Relaxed structures from a DFT study of a vacancy of N beside a vacancy of N in free-standing monolayer h-BN

They can include metastable forms and reference structures, such as a clean host or a free molecule. Learned potentials proposed many of the starting structures, and made any amorphous part.

A slab (B144N142, charge -2), relaxed in r2SCAN+rVV10:
286
Lattice="29.9931 0 0 -14.9966 25.9748 0 0 0 16" pbc="T T F"
N 5.049 1.4 7.499
N 7.534 1.417 7.526
B 3.781 2.109 7.539
B 6.276 2.134 7.522
B -8.699 23.783 7.547
N -11.159 25.206 7.513
N -8.686 25.22 7.509
B -9.933 25.942 7.499
B -7.453 25.952 7.528
N 2.57 1.363 7.556
N 10.02 1.428 7.585
B 8.767 2.148 7.561
B 11.259 2.157 7.621
N 3.752 3.535 7.585
N 6.255 3.574 7.556
N 8.753 3.591 7.579
N 11.247 3.601 7.628
B 4.979 4.273 7.592
B 7.491 4.304 7.583
B 9.992 4.32 7.613
N 4.968 5.716 7.644
N 7.48 5.748 7.62
N 9.983 5.765 7.635
B 6.208 6.449 7.65
B 8.723 6.477 7.64
N -8.713 20.904 7.641
B -9.961 21.628 7.619
B -7.463 21.623 7.627
N -12.45 23.096 7.617
N -9.943 23.059 7.564
N -7.452 23.061 7.58
N -4.962 23.066 7.631
B -11.189 23.783 7.56
B -6.209 23.788 7.588
B -3.719 23.793 7.648
N -6.205 25.229 7.561
N -3.72 25.237 7.628
N -13.658 25.275 7.63
B -12.393 25.925 7.556
B -4.968 25.959 7.589
B 0.216 0.244 7.711
N 12.508 1.435 7.653
N 14.997 1.44 7.727
B 1.218 1.903 7.663
B 13.75 2.163 7.691
N 1.23 3.366 7.703
N 13.739 3.608 7.694
B 2.432 4.162 7.667
B 12.489 4.329 7.665
B 14.982 4.335 7.74
N 2.438 5.635 7.728
N 12.481 5.775 7.677
N 14.975 5.781 7.746
B 3.674 6.387 7.705
B 11.227 6.493 7.663
B 13.726 6.502 7.714
N 3.701 7.851 7.747
N 6.216 7.898 7.689
N 8.723 7.924 7.669
N 11.225 7.939 7.681
N 13.723 7.948 7.722
B 4.946 8.592 7.731
B 7.461 8.631 7.691
B 9.97 8.654 7.684
B 12.473 8.667 7.705
N 7.472 10.081 7.719
N 9.975 10.102 7.704
N 12.475 10.114 7.717
B 6.214 10.789 7.748
B 8.72 10.816 7.72
B 11.223 10.833 7.716
B 13.724 10.842 7.738
N 8.732 12.266 7.739
N 11.23 12.282 7.73
N 13.728 12.289 7.742
B 9.98 13.002 7.741
B 12.48 13.012 7.739
N 12.487 14.461 7.748
B -9.99 17.32 7.745
B 17.496 17.344 7.743
N -7.476 18.744 7.718
N -4.975 18.739 7.742
N -9.982 18.759 7.708
N 15.002 18.812 7.747
N 17.502 18.786 7.722
B -11.231 19.491 7.695
B -8.725 19.468 7.689
B -6.223 19.461 7.708
B -3.724 19.459 7.74
B 16.255 19.53 7.726
N -11.22 20.926 7.654
N -6.215 20.901 7.665
N -3.719 20.902 7.706
N -1.224 20.906 7.749
N 16.262 20.972 7.706
B -4.967 21.624 7.666
B -2.472 21.628 7.714
B -12.468 21.666 7.659
B 15.02 21.737 7.731
N -2.471 23.071 7.689
N 0.022 23.078 7.744
N 15.034 23.185 7.722
B -1.226 23.799 7.709
B -13.694 23.856 7.655
N -1.232 25.243 7.696
B -2.479 25.965 7.658
B 0.012 25.971 7.729
B 17.503 0.003 7.807
N 17.487 1.446 7.819
B 16.241 2.168 7.776
N 16.227 3.613 7.782
B 17.471 4.34 7.847
B 1.146 6.311 7.832
B 16.221 6.507 7.797
N 16.219 7.953 7.795
B 2.437 8.55 7.807
B 14.972 8.674 7.757
B 17.468 8.676 7.842
N 2.466 10.022 7.822
N 4.967 10.05 7.759
N 14.973 10.12 7.757
N 17.47 10.122 7.826
B 3.711 10.76 7.796
B 16.223 10.844 7.786
N 3.733 12.22 7.809
N 6.231 12.243 7.768
N 16.227 12.289 7.777
N 18.727 12.285 7.828
B 2.486 12.942 7.832
B 4.98 12.957 7.794
B 7.48 12.981 7.761
B 14.979 13.014 7.758
B 17.48 13.009 7.793
B 19.983 13 7.839
N -7.498 14.429 7.838
N 2.501 14.398 7.831
N 4.997 14.412 7.804
N 7.495 14.434 7.776
N 19.988 14.443 7.807
N 9.992 14.452 7.755
N 14.984 14.461 7.756
N 17.484 14.454 7.777
B -6.241 15.138 7.83
B -3.738 15.127 7.845
B -1.24 15.12 7.847
B 1.254 15.121 7.837
B 3.749 15.131 7.818
B -8.747 15.153 7.805
B 6.246 15.151 7.795
B 8.744 15.174 7.772
B 11.241 15.188 7.756
B 13.737 15.191 7.753
B 16.236 15.183 7.762
B 18.739 15.169 7.78
N -8.741 16.594 7.769
N -6.235 16.581 7.789
N -3.733 16.573 7.809
N -1.234 16.569 7.822
N 1.263 16.572 7.825
N 3.761 16.583 7.819
N 6.26 16.603 7.804
N 8.759 16.625 7.785
N 11.252 16.639 7.767
N 13.745 16.639 7.756
N 16.241 16.628 7.752
N 18.745 16.611 7.756
B -7.484 17.304 7.759
B -4.981 17.296 7.781
B -2.481 17.292 7.801
B 0.016 17.294 7.815
B 2.512 17.302 7.819
B 5.01 17.319 7.814
B 7.51 17.345 7.8
B 10.008 17.369 7.782
B 12.501 17.375 7.765
B 14.996 17.365 7.752
N -2.476 18.738 7.772
N 0.021 18.741 7.796
N 2.52 18.75 7.812
N 5.02 18.767 7.817
N 7.524 18.794 7.81
N 10.024 18.821 7.794
N 12.513 18.826 7.773
B -1.227 19.462 7.773
B 1.27 19.468 7.798
B 3.769 19.482 7.814
B 6.272 19.506 7.818
B 8.776 19.542 7.809
B 11.274 19.57 7.79
B 13.761 19.561 7.761
N 1.272 20.914 7.785
N 3.773 20.927 7.812
N 6.278 20.951 7.826
N 8.79 20.99 7.824
N 11.293 21.025 7.804
N 13.772 21.012 7.763
B 0.023 21.633 7.759
B 2.522 21.644 7.797
B 5.024 21.662 7.824
B 7.532 21.694 7.836
B 10.046 21.75 7.828
B 12.545 21.786 7.792
N 2.518 23.087 7.794
N 5.021 23.104 7.836
N 12.574 23.248 7.81
B 1.269 23.806 7.768
B 3.768 23.817 7.823
B 13.831 24.025 7.775
N 1.26 25.25 7.765
N 3.756 25.259 7.838
N 13.896 25.516 7.795
B 20.002 0.014 7.896
B 27.621 0.311 7.929
N 19.976 1.454 7.938
B 18.731 2.174 7.889
N 18.711 3.618 7.91
B -0.123 3.965 7.871
N -0.084 5.555 7.919
N 17.464 5.786 7.852
B 18.712 6.51 7.923
N 1.195 7.808 7.853
N 18.712 7.956 7.907
B -0.039 8.554 7.922
N -0.021 10.027 7.904
N 19.968 10.121 7.915
B -1.26 10.763 7.934
B 1.223 10.751 7.86
B 18.723 10.841 7.855
B 21.225 10.834 7.933
N -3.751 12.241 7.932
N -1.253 12.222 7.901
N 1.24 12.213 7.855
N -6.257 12.263 7.925
N 21.23 12.278 7.883
B -0.004 12.941 7.869
B -4.997 12.967 7.907
B -2.497 12.951 7.9
B 22.49 12.985 7.883
N -4.993 14.414 7.86
N -2.492 14.402 7.864
N 0.006 14.395 7.852
N 7.532 23.134 7.86
N 10.061 23.197 7.857
B 6.274 23.839 7.867
B 8.79 23.881 7.887
B 11.324 23.983 7.863
N 6.259 25.277 7.91
N 11.343 25.428 7.931
B 22.511 0.035 7.981
B 25.038 0.087 8.015
B 21.221 2.183 8.04
B -1.529 3.127 8.049
B 19.954 4.345 8.004
N 19.949 5.791 8.011
N -1.281 7.843 8.016
N 21.203 7.959 8.048
B 19.965 8.676 7.956
N -5.018 10.095 8.039
N -2.512 10.056 7.997
N 22.469 10.116 7.999
B -3.753 10.789 7.992
B 23.732 10.818 7.99
N 8.777 25.312 7.953
N 22.467 1.468 8.079
N 27.553 1.745 8.06
N 21.185 3.624 8.09
B -1.295 6.351 8.069
B 21.2 6.514 8.094
B -2.514 8.592 8.067
B 24.971 8.649 8.135
B 22.463 8.673 8.074
N 24.967 1.5 8.178
B 23.713 2.2 8.205
B 22.425 4.352 8.216
N 22.429 5.799 8.217
N -3.786 7.924 8.178
N 23.699 7.959 8.169
B 26.212 2.257 8.263
N 23.642 3.634 8.322
B 27.368 4.268 8.321
N -2.574 5.735 8.277
B 23.69 6.517 8.264
B 26.202 6.472 8.297
B 24.881 4.364 8.432
N 24.911 5.808 8.383
N 26.07 3.657 8.501
